Relaxed surfaces of Hf2Al4C5 (R-3m)

Miller indices refer to the conventional cell with roughly a = 3.3 Å, c = 40.8 Å. A slab's termination, or an adsorbate's site, needn't be the most stable one. Unless it was free, the lattice is the bulk crystal's, which may come from another functional.

A (0001) slab (4 Al, 5 C and 2 Hf atoms), relaxed in PBEsol:
11
Lattice="3.311 0 0 -1.6555 2.8674 0 0 0 26.702" pbc="T T F"
Al 0 0 7.593
C 0 1.912 7.797
Al 0 1.912 9.761
C 0 0 10.669
Hf 1.656 0.956 12.032
C 0 1.912 13.351
Hf 0 0 14.67
C 1.656 0.956 16.033
Al 0 1.912 16.941
C 0 1.912 18.905
Al 1.656 0.956 19.109
